Relaxed surfaces of Ni2W3N (P4132)

Miller indices refer to the conventional cell with roughly a = 6.6 Å. A slab's termination, or an adsorbate's site, needn't be the most stable one. Unless it was free, the lattice is the bulk crystal's, which may come from another functional.

A (100) slab (16 N, 32 Ni and 48 W atoms), relaxed in r2SCAN:
96
Lattice="9.3688 0 0 0 9.3688 0 0 0 27.9895" pbc="T T F"
N 2.296 5.364 7.135
N 8.466 7.329 7.71
W 3.86 6.345 7.758
Ni 4.598 8.774 7.946
Ni 9.204 4.025 8.046
W 0.921 6.501 7.98
W 5.164 2.054 8.127
W 2.717 3.897 8.545
W 7.201 8.571 8.46
Ni 5.374 4.642 8.741
N 7.008 1.183 8.824
Ni 0.758 9.329 8.806
W 3.019 1.241 9.116
W 7.757 5.942 9.081
Ni 0.691 2.35 9.503
W 7.378 3.07 9.505
Ni 5.421 7.061 9.47
W 2.662 7.7 9.519
W 5.489 0.433 10.215
W 0.893 5.135 10.166
Ni 4.669 2.984 10.368
Ni 0.025 7.645 10.391
W 8.171 0.701 10.591
N 8.233 4.695 10.634
W 3.524 5.368 10.588
N 3.503 9.339 10.685
Ni 2.346 2.974 11.124
Ni 7.07 7.689 11.069
W 1.515 0.336 11.216
W 6.24 5.035 11.177
W 9.03 3.179 11.804
W 4.343 7.857 11.848
Ni 6.445 2.368 11.938
Ni 1.766 7.035 11.984
N 9.332 1.191 12.309
N 4.687 5.872 12.317
W 8.664 5.875 12.341
W 3.967 1.177 12.36
Ni 6.407 0.028 12.727
Ni 1.725 4.702 12.74
W 4.331 3.899 12.848
W 9.014 8.576 12.845
W 1.508 1.998 13.503
W 6.216 6.692 13.503
Ni 7.019 4.09 13.603
Ni 2.345 8.768 13.622
W 8.187 1.659 13.991
N 3.502 2.366 13.992
W 3.524 6.344 13.998
N 8.209 7.051 13.998
Ni 9.366 4.083 14.368
Ni 4.692 8.774 14.387
W 5.495 2.008 14.487
W 0.834 6.683 14.487
W 2.698 3.892 15.144
W 7.38 8.584 15.142
Ni 0.617 0.018 15.25
Ni 5.304 4.712 15.262
W 3.047 1.19 15.649
W 7.744 5.862 15.63
N 7.024 1.188 15.673
N 2.38 5.876 15.681
Ni 0.576 2.351 16.006
W 7.368 3.173 16.142
Ni 5.266 7.053 16.052
W 2.681 7.863 16.185
W 5.471 0.35 16.812
W 0.827 5.021 16.773
Ni 4.641 3.004 16.92
Ni 9.365 7.659 16.866
N 8.208 4.654 17.305
N 3.478 0.011 17.355
W 8.187 0.683 17.401
W 3.54 5.385 17.399
Ni 2.317 2.961 17.598
Ni 7.042 7.668 17.621
W 1.449 0.451 17.824
W 6.222 5.117 17.774
Ni 6.29 2.377 18.52
W 9.05 3.015 18.471
Ni 1.652 7.034 18.486
W 4.333 7.755 18.484
W 3.954 1.257 18.908
W 8.692 5.925 18.874
Ni 1.584 4.645 19.183
N 4.703 5.867 19.166
Ni 6.337 9.326 19.248
W 8.994 8.582 19.445
W 4.51 3.887 19.529
W 6.547 6.738 19.862
Ni 2.507 8.71 19.944
W 1.421 1.817 20.009
Ni 7.113 4.09 20.043
W 7.851 1.66 20.232
N 3.245 2.644 20.279
N 0.046 0.679 20.854

A (100) slab (8 N, 16 Ni and 24 W atoms), relaxed in r2SCAN with the first 17 atoms held:
48
Lattice="6.6248 0 0 0 6.6248 0 0 0 27.8855" pbc="T T F"
W 0.828 1.324 11.57
W 4.14 1.989 12.235
Ni 2.876 6.188 12.339
N 5.797 0.828 12.73
W 1.989 3.645 12.73
Ni 4.532 4.532 13.122
W 0.332 5.797 13.226
W 6.292 2.484 13.891
Ni 2.093 1.22 13.995
W 4.636 0.332 14.386
N 0.828 4.14 14.386
Ni 3.749 2.876 14.778
W 2.484 5.301 14.882
W 5.797 4.636 15.547
Ni 0.436 0.436 15.651
W 1.324 2.98 16.043
N 4.14 5.797 16.043
Ni 2.303 1.004 7.655
N 0.88 3.957 7.769
N 4.156 4.701 8.1
W 4.65 0.165 8.345
Ni 3.843 2.775 8.261
W 2.239 5.242 8.256
W 6.011 4.535 8.919
Ni 0.424 0.356 9.116
W 1.337 2.755 9.335
Ni 5.461 2.046 9.869
W 2.982 0.668 10.059
W 3.637 4.285 10.407
Ni 1.237 5.328 10.694
N 2.522 2.536 11.009
W 5.326 6.255 11.038
Ni 6.169 3.744 11.448
Ni 5.384 2.063 16.423
W 2.958 0.827 16.556
W 3.628 4.103 17.167
Ni 1.216 5.398 17.286
W 5.287 6.32 17.749
N 2.486 2.448 17.765
Ni 6.182 3.741 17.98
W 0.802 1.321 18.265
W 4.29 1.929 18.783
Ni 2.803 6.178 18.91
W 1.987 3.713 19.309
Ni 4.477 4.393 19.561
N 5.888 0.82 19.668
W 0.179 5.599 19.698
W 6.387 2.814 20.25

A (310) slab (20 N, 40 Ni and 60 W atoms), relaxed in r2SCAN:
120
Lattice="6.6248 0 0 0 20.9493 0 0 0 25.2714" pbc="T T F"
N 4.383 1.097 7.54
N 4.034 15.995 7.645
N 1.31 10.223 7.669
Ni 4.489 17.943 7.673
N 5.66 4.641 7.84
W 4.666 2.933 8.109
W 6.082 10.742 8.086
W 0.508 5.955 8.273
W 5.974 15.899 8.298
Ni 5.477 7.988 8.357
Ni 6.087 13.243 8.359
W 4.977 20.421 8.385
Ni 3.815 9.791 8.58
W 2.014 11.88 8.629
W 3.63 14.255 8.61
Ni 0.5 1.793 8.729
W 2.357 16.691 8.697
W 0.286 18.307 8.739
Ni 2.182 3.652 8.761
W 4.105 5.653 8.839
N 2.408 6.837 8.829
Ni 2.779 19.265 8.835
W 1.33 8.663 8.859
W 2.94 1.109 9.136
Ni 4.42 11.922 9.494
Ni 1.235 14.41 9.456
W 6.237 4.165 9.87
N 5.702 19.326 10.046
W 4.609 17.491 10.15
W 0.72 20.621 10.086
Ni 5.311 1.578 10.33
W 3.559 7.831 10.33
W 5.88 9.597 10.301
Ni 6.116 6.834 10.353
Ni 3.738 3.42 10.521
W 1.933 5.64 10.545
W 5.268 14.455 10.484
W 0.302 12.086 10.605
Ni 0.417 16.454 10.626
W 2.364 10.379 10.74
Ni 2.821 13.109 10.851
Ni 2.012 18.278 10.886
N 2.416 0.504 11.038
W 4.053 20.165 10.96
W 1.263 2.237 11.064
W 2.915 15.751 11.143
Ni 4.466 5.516 11.528
N 4.118 9.46 11.529
N 0.798 4.203 11.583
Ni 1.174 8.123 11.59
W 6.227 18.805 11.987
W 4.591 11.391 12.139
N 5.759 13.086 12.101
W 0.804 14.312 12.207
Ni 6.142 0.544 12.404
W 5.763 3.248 12.449
Ni 5.356 16.264 12.413
W 3.593 1.512 12.476
W 5.227 8.014 12.6
Ni 0.392 10.209 12.642
Ni 3.704 18.073 12.63
W 1.915 20.268 12.671
W 2.451 4.084 12.822
W 0.281 5.821 12.796
Ni 2.83 6.789 12.868
Ni 2.043 12.018 12.859
W 4.117 13.97 13.064
W 1.279 16.891 13.132
N 2.447 15.196 13.17
W 2.915 9.476 13.284
Ni 1.154 1.816 13.744
N 4.111 3.13 13.689
N 0.806 18.821 13.742
Ni 4.486 20.159 13.681
W 6.227 12.531 14.128
W 4.575 5.095 14.208
N 5.728 6.828 14.233
W 0.74 8.117 14.312
Ni 5.325 10.003 14.386
Ni 6.133 15.173 14.421
W 5.677 17.903 14.532
Ni 3.73 11.827 14.645
W 5.245 1.692 14.727
W 3.614 16.196 14.667
Ni 0.426 3.912 14.75
W 1.955 13.827 14.787
Ni 2.803 0.498 14.918
Ni 1.999 5.754 14.941
W 0.247 20.451 14.942
W 2.567 18.685 14.97
W 1.296 10.791 15.121
W 4.032 7.66 15.185
N 2.39 8.956 15.226
W 2.924 3.167 15.401
Ni 4.547 13.871 15.815
Ni 1.108 16.36 15.777
W 6.253 6.223 16.135
N 5.721 0.495 16.442
W 0.793 1.679 16.432
Ni 6.091 9.017 16.436
W 4.642 19.619 16.413
Ni 5.495 3.681 16.51
Ni 3.812 5.539 16.543
W 3.598 9.974 16.532
W 5.669 11.591 16.574
W 5.326 16.402 16.642
W 0.318 14.027 16.662
Ni 0.503 18.49 16.692
W 1.665 7.86 16.886
Ni 2.775 15.039 16.913
Ni 2.165 20.294 16.915
W 3.821 1.377 16.998
W 2.661 12.383 16.974
W 1.354 4.4 17.162
W 2.77 17.54 17.185
N 2.348 2.691 17.431
Ni 1.176 10.339 17.598
N 0.721 12.286 17.627
N 4.622 18.059 17.603
N 1.071 6.235 17.732

A (110) slab (12 N, 24 Ni and 36 W atoms), relaxed in r2SCAN with the first 29 atoms held:
72
Lattice="6.6248 0 0 0 9.3688 0 0 0 28.3232" pbc="T T F"
W 0.828 3.513 11.584
N 5.797 2.342 12.054
N 2.484 4.684 12.054
W 5.797 7.728 12.054
W 2.484 8.668 12.054
W 4.14 3.513 12.525
W 4.636 0.821 12.875
W 3.645 6.206 12.875
Ni 2.093 1.725 13.226
Ni 6.188 5.302 13.226
N 4.14 8.198 13.226
Ni 0.436 0 13.843
Ni 1.22 7.027 13.843
W 6.292 2.693 14.046
W 1.989 4.334 14.046
W 5.301 7.377 14.747
W 2.98 9.018 14.747
Ni 3.749 2.342 14.95
Ni 4.532 4.684 14.95
Ni 5.405 0.617 15.568
N 0.828 3.513 15.568
Ni 2.876 6.409 15.568
W 1.324 1.522 15.918
W 0.332 5.505 15.918
W 0.828 8.198 16.269
N 2.484 0 16.739
W 5.797 3.043 16.739
W 2.484 3.983 16.739
N 5.797 7.027 16.739
N 4.14 3.513 6.943
N 2.927 0.223 7.535
N 5.354 6.803 7.535
W 5.983 2.932 7.578
W 2.298 4.095 7.578
W 4.14 8.198 8.064
W 3.554 1.892 8.249
W 4.727 5.135 8.249
Ni 6.112 0.626 8.641
Ni 2.169 6.401 8.641
Ni 1.205 2.32 9.2
Ni 0.452 4.707 9.2
W 6.367 7.311 9.318
W 1.914 9.084 9.318
W 5.314 2.739 10.014
W 2.967 4.288 10.014
Ni 3.768 7.05 10.305
Ni 4.513 9.346 10.305
Ni 2.891 1.721 10.88
Ni 5.39 5.306 10.88
N 0.828 8.198 10.884
W 0.327 0.815 11.26
W 1.329 6.212 11.26
W 4.14 8.198 17.182
W 3.646 1.532 17.539
W 4.635 5.494 17.539
Ni 6.227 0.61 17.852
N 4.14 3.513 17.874
Ni 2.054 6.417 17.852
Ni 1.194 2.328 18.484
Ni 0.462 4.699 18.484
W 6.267 7.442 18.795
W 2.014 8.953 18.795
Ni 4.51 0.051 19.469
W 5.313 2.701 19.467
W 2.968 4.325 19.467
Ni 3.771 6.976 19.469
Ni 2.846 1.785 20.103
Ni 5.435 5.242 20.103
W 0.193 0.665 20.277
W 1.463 6.361 20.277
N 0.828 8.198 20.532
W 0.828 3.513 20.677

A (210) slab (16 N, 32 Ni and 48 W atoms), relaxed in r2SCAN with the first 37 atoms held:
96
Lattice="6.6248 0 0 0 14.8134 0 0 0 26.5907" pbc="T T F"
W 1.989 6.815 11.149
Ni 5.405 2.808 11.417
Ni 3.749 4.639 11.377
W 0.828 0.889 11.517
N 4.14 10.74 11.592
N 5.797 14.443 11.592
Ni 1.22 9.434 11.808
W 4.636 12.74 11.89
W 1.324 3.555 12.036
Ni 4.532 6.861 12.118
N 2.484 1.852 12.333
N 0.828 5.555 12.333
W 4.14 0.592 12.409
Ni 0.436 11.656 12.548
Ni 2.093 13.487 12.508
W 5.301 9.48 12.776
Ni 2.876 8.302 13.249
W 5.797 4.739 13.295
W 0.332 7.334 13.295
W 2.98 11.037 13.295
Ni 6.188 2.067 13.639
W 3.645 3.036 13.593
W 2.484 5.631 13.593
W 6.292 14.146 13.593
W 1.989 0.889 14.112
Ni 3.749 13.527 14.34
Ni 5.405 11.696 14.38
W 0.828 9.777 14.479
N 4.14 4.814 14.555
N 5.797 8.518 14.555
Ni 1.22 3.508 14.77
W 4.636 6.815 14.852
W 1.324 12.443 14.998
Ni 4.532 0.936 15.08
N 2.484 10.74 15.296
N 0.828 14.443 15.296
W 4.14 9.48 15.371
N 4.179 2.392 7.162
W 6.011 1.712 7.541
N 1.398 10.949 7.652
W 2.333 2.709 7.878
Ni 6.141 14.023 7.881
W 3.624 0.401 8.02
W 6.147 11.487 7.958
W 2.071 12.755 8.35
N 5.634 5.445 8.571
Ni 5.511 8.838 8.6
Ni 3.83 10.662 8.57
W 0.559 6.788 8.817
Ni 1.244 0.551 8.856
W 4.78 3.64 8.897
W 1.36 9.557 9.048
Ni 4.468 12.898 9.178
N 2.446 7.752 9.27
W 4.126 6.541 9.426
Ni 2.19 4.638 9.489
Ni 0.479 2.796 9.66
W 5.326 0.692 9.813
W 2.986 2.142 10.267
W 5.897 10.711 10.309
W 0.345 13.214 10.262
Ni 2.872 14.276 10.36
W 6.276 5.25 10.629
W 3.614 8.954 10.582
W 2.415 11.554 10.646
Ni 6.172 7.977 10.731
Ni 0.479 5.71 15.52
Ni 2.049 7.558 15.462
W 5.291 3.553 15.805
Ni 2.86 2.392 16.189
W 0.309 1.426 16.311
W 2.992 5.108 16.257
W 5.754 13.651 16.263
Ni 6.231 10.98 16.544
W 3.673 11.942 16.527
W 2.494 14.499 16.529
W 6.246 8.281 16.652
Ni 3.796 7.624 17.141
W 2.048 9.669 17.094
Ni 5.517 5.762 17.273
W 0.848 3.788 17.48
N 4.134 13.756 17.584
W 4.648 0.982 17.704
N 5.805 2.675 17.71
W 1.413 6.624 17.809
Ni 1.152 12.345 17.791
Ni 4.553 9.924 17.915
W 3.889 3.649 18.117
Ni 2.228 1.491 18.337
N 2.368 4.976 18.331
Ni 0.401 14.577 18.326
N 0.846 8.367 18.48
W 5.299 12.488 18.615
W 0.261 10.186 18.787
Ni 2.891 11.319 18.996
W 2.687 13.853 18.982

A (111) slab (12 N, 24 Ni and 36 W atoms), relaxed in r2SCAN with the first 29 atoms held:
72
Lattice="9.3688 0 0 4.6844 8.1136 0 0 0 25.9365" pbc="T T F"
Ni 9.369 5.409 10.917
N 4.684 2.705 11.195
W 10.07 2.705 11.195
W 6.676 6.154 11.195
W 11.361 7.368 11.195
Ni 0 0 11.473
Ni 2.342 0.64 11.925
Ni 7.644 1.709 11.925
Ni 4.067 5.765 11.925
W 5.035 1.15 12.535
W 3.163 3.178 12.535
W 5.856 3.785 12.535
N 10.54 3.381 13.107
W 8.548 3.988 13.107
N 7.027 5.409 13.107
W 11.01 5.409 13.107
W 8.548 6.83 13.107
N 10.54 7.438 13.107
W 9.719 1.555 13.68
W 5.856 7.033 13.68
W 12.532 7.64 13.68
Ni 2.959 0.996 14.29
Ni 7.027 2.065 14.29
Ni 4.067 5.053 14.29
Ni 4.684 2.705 14.742
N 0 0 15.02
W 5.385 0 15.02
W 1.992 3.45 15.02
W 6.676 4.664 15.02
W 6.39 0.887 7.539
W 2.258 2.136 7.539
W 5.406 5.09 7.539
N 9.369 5.409 7.582
Ni 4.684 2.705 7.72
Ni 4.02 0.419 8.178
Ni 6.996 3.272 8.178
Ni 3.037 4.423 8.178
W 9.831 3.865 8.689
W 7.801 5.781 8.689
W 10.475 6.582 8.689
N 10.489 1.976 9.219
N 5.835 6.155 9.219
N 11.782 8.096 9.219
W 1.652 0.019 9.325
W 8.527 1.421 9.325
W 3.875 6.674 9.325
W 5.875 1.576 9.907
W 3.112 2.237 9.907
W 5.066 4.3 9.907
Ni 7.668 3.705 10.455
Ni 11.695 4.788 10.455
Ni 8.744 7.734 10.455
Ni 9.369 5.409 15.263
Ni 8.745 3.086 15.645
Ni 11.693 6.03 15.645
Ni 7.669 7.111 15.645
W 7.768 0.404 16.382
W 1.15 1.184 16.382
W 5.134 6.525 16.382
W 3.839 1.297 16.8
W 6.327 2.676 16.8
W 3.888 4.141 16.8
N 5.798 0.721 17.067
N 2.41 2.732 17.067
N 5.845 4.661 17.067
W 10.379 4.246 17.36
W 7.856 5.116 17.36
W 9.871 6.866 17.36
Ni 8.637 2.398 17.898
Ni 12.342 6.281 17.898
Ni 7.127 7.548 17.898
Ni 0 0 18.239

A (221) slab (20 N, 40 Ni and 60 W atoms), relaxed in r2SCAN with the first 34 atoms held:
120
Lattice="9.3688 0 0 4.6844 14.0532 0 0 0 25.7813" pbc="T T F"
W 8.548 7.611 11.069
N 10.54 7.027 11.234
W 5.035 4.724 11.291
Ni 8.752 1.192 11.656
N 4.684 12.101 11.787
W 10.07 12.101 11.787
Ni 4.067 8.957 11.917
N 5.856 3.123 12.339
W 9.719 5.425 12.282
W 3.864 2.539 12.504
Ni 7.027 6.082 12.73
W 6.676 8.782 12.725
W 7.847 3.473 12.834
Ni 9.369 9.575 12.79
Ni 7.644 11.342 12.76
W 5.856 13.506 12.782
N 2.342 1.171 12.891
W 6.326 1.171 12.891
W 12.532 12.922 12.947
W 1.171 2.889 12.999
Ni 2.959 5.054 13.021
Ni 4.684 6.821 12.991
W 11.361 7.614 13.056
Ni 11.711 10.313 13.051
W 8.548 13.857 13.277
N 10.54 13.273 13.443
W 5.035 10.97 13.499
Ni 8.752 7.438 13.864
W 5.385 4.294 13.995
N 9.369 4.294 13.995
Ni 8.752 1.15 14.125
N 5.856 9.369 14.547
W 9.719 11.671 14.49
W 3.864 8.785 14.712
W 5.324 13.326 7.63
Ni 8.878 10.564 7.808
N 10.512 4.674 7.856
W 4.963 7.137 8.117
N 7.01 2.744 8.249
W 8.613 4.108 8.315
W 11.412 10.323 8.41
Ni 12.299 12.947 8.386
W 5.811 0.999 8.491
W 3.048 5.058 8.494
Ni 11.783 7.707 8.477
Ni 4.662 11.149 8.471
W 3.209 0.327 8.647
Ni 7.535 6.603 8.647
W 1.547 2.819 8.673
W 5.882 4.443 8.658
Ni 9.381 8.372 8.683
W 6.752 9.116 8.664
Ni 7.009 11.85 8.687
N 1.153 0.813 8.807
W 8.515 1.426 8.888
W 9.731 12.594 9.083
W 10.087 6.022 9.431
Ni 4.019 2.715 9.513
Ni 4.117 9.048 9.451
N 4.67 5.839 9.589
N 10.54 10.912 10.132
W 5.008 13.288 10.091
W 8.564 10.339 10.319
W 6.649 2.575 10.458
Ni 7.659 5.1 10.541
Ni 11.675 13.916 10.543
Ni 9.361 3.328 10.635
W 5.84 7.267 10.598
W 12.506 11.298 10.628
N 7.027 8.977 10.659
W 11.026 8.984 10.671
Ni 4.664 0.633 10.802
W 1.979 1.306 10.806
Ni 2.362 4.053 10.83
W 3.158 6.625 10.77
W 5.879 10.693 10.808
Ni 7.653 12.855 10.828
W 1.955 1.011 14.947
Ni 2.982 3.527 14.919
W 10.551 5.725 14.94
Ni 4.643 1.722 15.038
W 7.844 9.777 15.015
Ni 7.055 12.357 14.961
W 7.836 5.12 15.134
W 6.341 7.415 15.11
N 11.705 7.436 15.125
Ni 4.68 13.055 15.133
Ni 6.974 2.457 15.222
W 10.525 9.151 15.177
Ni 12.344 11.292 15.234
W 11.363 13.8 15.297
W 3.873 6.063 15.45
N 5.852 5.496 15.645
W 9.768 3.159 15.778
N 9.347 10.57 16.203
Ni 8.805 7.39 16.327
W 5.408 10.406 16.33
Ni 8.695 13.713 16.3
W 5.139 3.86 16.717
W 8.555 0.944 16.787
N 1.114 1.564 16.962
Ni 2.35 4.647 16.968
W 3.017 2.193 17.086
W 11.426 7.301 17.119
Ni 4.702 8.057 17.086
Ni 12.225 9.806 17.137
W 10.563 11.974 17.106
W 6.209 13.59 17.09
Ni 9.365 5.263 17.229
W 5.771 1.24 17.323
Ni 7.643 3.476 17.269
Ni 7.098 8.715 17.312
W 7.716 11.36 17.29
W 6.797 6.073 17.358
W 13.29 12.313 17.453
N 11.731 13.681 17.52
W 9.653 9.272 17.669
N 5.821 11.748 17.938
Ni 4.186 5.895 17.974
N 4.579 2.475 18.183

A (211) slab (16 N, 32 Ni and 48 W atoms), relaxed in r2SCAN with the first 38 atoms held:
96
Lattice="9.3688 0 0 0 11.4744 0 0 0 25.3075" pbc="T T F"
W 6.676 6.788 10.633
W 1.171 2.963 10.702
Ni 8.752 5.033 10.787
W 5.035 0.478 11.038
N 5.856 2.391 11.107
Ni 0 7.398 11.144
W 3.864 2.963 11.309
Ni 7.644 11.222 11.427
Ni 2.342 0.756 11.783
N 2.342 4.303 11.783
W 6.326 4.303 11.783
Ni 2.342 7.85 11.783
W 0.701 10.04 11.783
N 4.684 10.04 11.783
Ni 7.644 8.858 12.14
W 3.864 5.643 12.257
Ni 0 1.208 12.423
N 5.856 6.215 12.459
W 5.035 8.128 12.528
Ni 8.752 3.573 12.779
W 6.676 1.818 12.933
W 1.171 5.643 12.864
W 7.847 6.215 13.066
W 3.163 10.04 13.205
W 1.992 2.963 13.338
W 5.856 10.613 13.407
Ni 4.067 1.208 13.492
W 0.351 8.128 13.743
Ni 4.684 3.573 13.848
N 1.171 10.04 13.812
W 8.548 10.613 14.014
Ni 2.959 7.398 14.131
W 1.641 0.478 14.488
N 7.027 0.478 14.488
Ni 7.027 4.025 14.488
N 0 6.215 14.488
W 5.385 6.215 14.488
Ni 7.027 8.406 14.488
Ni 8.841 11.297 7.543
N 7.628 8.074 7.658
W 6.47 9.68 7.658
W 1.404 1.777 7.761
W 7.809 2.212 7.899
W 3.243 5.994 8.025
W 2.017 10.709 8.034
N 1.19 6.249 8.154
Ni 3.943 8.885 8.171
W 5.837 7.11 8.308
W 0.428 4.293 8.413
Ni 4.6 11.233 8.531
W 8.615 6.752 8.71
Ni 3.002 3.57 8.765
Ni 7.094 4.589 8.966
Ni 6.967 0.218 9.079
N 0.02 2.35 9.081
W 5.415 2.555 9.112
W 1.663 8.067 9.108
W 8.424 9.34 9.43
Ni 3.003 1.24 9.506
Ni 4.731 5.037 9.696
N 1.09 9.957 9.704
W 0.355 0.418 9.863
Ni 4.031 7.387 10.101
W 5.815 9.409 10.074
W 1.962 5.632 10.176
W 3.112 10.041 10.408
W 7.862 2.392 10.522
Ni 2.989 5.033 14.786
W 8.601 1.817 14.938
Ni 4.675 8.856 15.058
N 1.234 2.395 15.177
W 0.366 4.283 15.2
Ni 4.061 11.193 15.433
W 5.845 1.827 15.539
W 1.745 9.494 15.749
W 3.208 2.363 15.885
W 7.764 6.177 15.927
W 1.207 6.821 16.121
Ni 8.673 8.789 16.142
W 6.782 10.723 16.161
W 5.192 4.289 16.442
Ni 9.367 11.226 16.469
W 3.847 6.847 16.595
Ni 7.748 3.554 16.693
N 5.835 6.233 16.694
Ni 2.397 4.61 17.033
W 6.161 8.27 16.972
Ni 2.36 0.249 17.072
W 0.684 2.316 17.105
N 2.333 8.12 17.214
N 4.79 2.552 17.272
Ni 7.688 1.259 17.354
W 3.8 9.464 17.387
Ni 0.071 5.037 17.517
W 4.944 0.57 17.603
N 5.725 10.07 17.822

A (321) slab (24 N, 48 Ni and 72 W atoms), relaxed in r2SCAN with the first 56 atoms held:
144
Lattice="11.4744 0 0 3.8248 14.3111 0 0 0 25.3633" pbc="T T F"
W 10.04 4.063 10.821
W 11.953 6.926 10.824
W 9.468 8.127 10.779
W 5.643 5.238 10.911
W 13.865 11.323 10.911
N 2.391 1.278 11.044
Ni 15.047 13.772 11.02
W 11.953 2.097 11.131
W 2.963 5.954 11.531
W 4.303 0.688 11.619
W 2.963 3.195 11.619
Ni 5.033 11.89 11.672
Ni 12.683 13.638 11.72
W 2.391 8.637 11.842
N 10.04 2.3 11.929
W 9.468 10.657 11.884
Ni 5.033 7.694 11.953
Ni 7.398 12.429 12.138
Ni 7.398 7.021 12.186
W 6.788 9.762 12.194
N 6.215 1.022 12.371
N 4.303 4.6 12.371
Ni 7.85 4.6 12.371
Ni 12.23 4.6 12.371
W 5.643 3.016 12.549
W 8.128 1.815 12.594
W 10.04 13.263 12.591
W 1.818 0.127 12.682
W 10.04 6.212 12.682
Ni 11.222 8.661 12.79
N 13.865 10.478 12.814
W 11.953 11.297 12.901
W 10.613 0.843 13.302
Ni 12.683 6.779 13.442
W 4.303 9.888 13.389
W 14.437 12.395 13.389
Ni 8.858 8.527 13.49
W 10.04 3.526 13.612
Ni 1.208 2.583 13.723
W 5.643 5.546 13.654
N 10.04 11.5 13.699
Ni 3.573 7.318 13.909
Ni 3.573 1.91 13.957
W 2.963 4.65 13.964
N 6.215 10.222 14.142
N 4.303 13.8 14.142
Ni 7.85 13.8 14.142
Ni 12.23 13.8 14.142
W 5.643 12.216 14.32
W 6.215 8.152 14.362
W 8.128 11.015 14.365
W 6.215 1.101 14.452
W 13.293 9.327 14.452
Ni 7.398 3.55 14.561
N 10.04 5.367 14.585
W 8.128 6.186 14.672
N 8.199 0.144 7.309
N 10.013 11.549 7.541
W 9.649 1.43 7.573
Ni 7.339 9.486 7.764
W 8.017 12.315 7.949
W 10.6 13.395 8.172
W 7.126 1.818 8.289
Ni 9.018 7.798 8.32
N 6.047 12.426 8.31
Ni 5.008 9.457 8.392
W 11.832 10.937 8.36
Ni 8.922 3.729 8.514
W 5.993 4.405 8.523
W 1.804 6.419 8.562
Ni 11.412 8.322 8.627
Ni 11.297 3.006 8.727
W 10.706 5.712 8.718
N 13.817 11.395 8.676
Ni 4.66 0.477 8.885
Ni 0.159 0.552 8.887
W 9.362 10.289 9.04
W 13.119 13.39 9.032
N 6.227 6.339 9.082
W 13.932 9.274 9.088
W 4.275 11.995 9.074
W 2.365 2.173 9.229
Ni 3.585 4.577 9.306
W 4.363 7.169 9.391
W 8.089 5.799 9.843
W 6.797 8.208 9.81
W 6.763 11.08 9.823
Ni 5.029 2.665 9.874
W 6.261 13.789 9.928
W 9.431 1.513 10.048
Ni 1.245 4.461 9.981
N 2.415 7.462 10.143
Ni 8.833 12.787 10.232
W 6.846 0.519 10.405
Ni 7.403 3.255 10.39
Ni 11.221 12.138 10.464
N 10.032 6.131 10.578
N 8.11 9.691 10.611
Ni 11.653 9.725 10.598
Ni 4.578 9.736 10.683
Ni 8.865 1.67 15.139
W 11.965 4.778 15.093
W 10.657 10.053 15.061
Ni 5.031 3.379 15.215
W 10.64 7.314 15.16
W 1.812 0.44 15.406
Ni 12.744 11.796 15.429
W 10.002 12.794 15.44
N 6.209 6.364 15.474
Ni 11.198 2.225 15.63
Ni 3.571 11.05 15.703
W 14.449 13.927 15.774
N 2.413 5.068 15.877
Ni 8.392 8.743 15.91
Ni 3.996 8.602 16.029
N 12.014 8.671 15.97
W 13.328 7.05 16.085
W 2.364 2.988 16.201
W 4.312 5.909 16.18
W 6.087 10.285 16.187
Ni 7.346 12.638 16.197
W 4.273 0.935 16.4
W 9.532 4.453 16.416
N 6.199 0.268 16.526
W 6.853 2.213 16.81
W 6.861 4.873 16.799
Ni 8.957 10.879 16.822
W 11.986 14.03 16.81
W 6.421 7.72 16.939
Ni 4.975 12.58 16.878
Ni 8.866 6.766 17.132
W 13.337 9.792 17.075
N 2.541 1.162 17.285
W 10.547 8.815 17.329
Ni 11.371 11.385 17.313
Ni 11.27 6.036 17.398
W 9.503 1.99 17.541
Ni 11.698 3.566 17.55
Ni 4.569 3.707 17.519
W 0.594 0.829 17.635
N 8.179 3.515 17.663
W 14.068 12.312 17.668
W 2.264 5.012 17.836
N 10.031 0.03 17.893
